Relaxed crystal structures

PrPdP (P63/mmc), relaxed in r2SCAN:
{"group": "P6_3/mmc", "cell": {"a": 4.224, "c": 7.989}, "sites": [["Pr", "2a", 0, 0, 0], ["Pd", "2c", "1/3", "2/3", 0.25], ["P", "2d", "1/3", "2/3", 0.75]]}

YRuP (P63/mmc), relaxed in r2SCAN:
{"group": "P6_3/mmc", "cell": {"a": 3.953, "c": 8.312}, "sites": [["Y", "2a", 0, 0, 0], ["Ru", "2c", "1/3", "2/3", 0.25], ["P", "2d", "1/3", "2/3", 0.75]]}

YPdP (P63/mmc), relaxed in r2SCAN:
{"group": "P6_3/mmc", "cell": {"a": 4.147, "c": 7.576}, "sites": [["Y", "2a", 0, 0, 0], ["Pd", "2c", "1/3", "2/3", 0.25], ["P", "2d", "1/3", "2/3", 0.75]]}

ScRhP (P63/mmc), relaxed in r2SCAN:
{"group": "P6_3/mmc", "cell": {"a": 3.931, "c": 7.421}, "sites": [["Sc", "2a", 0, 0, 0], ["Rh", "2c", "1/3", "2/3", 0.25], ["P", "2d", "1/3", "2/3", 0.75]]}
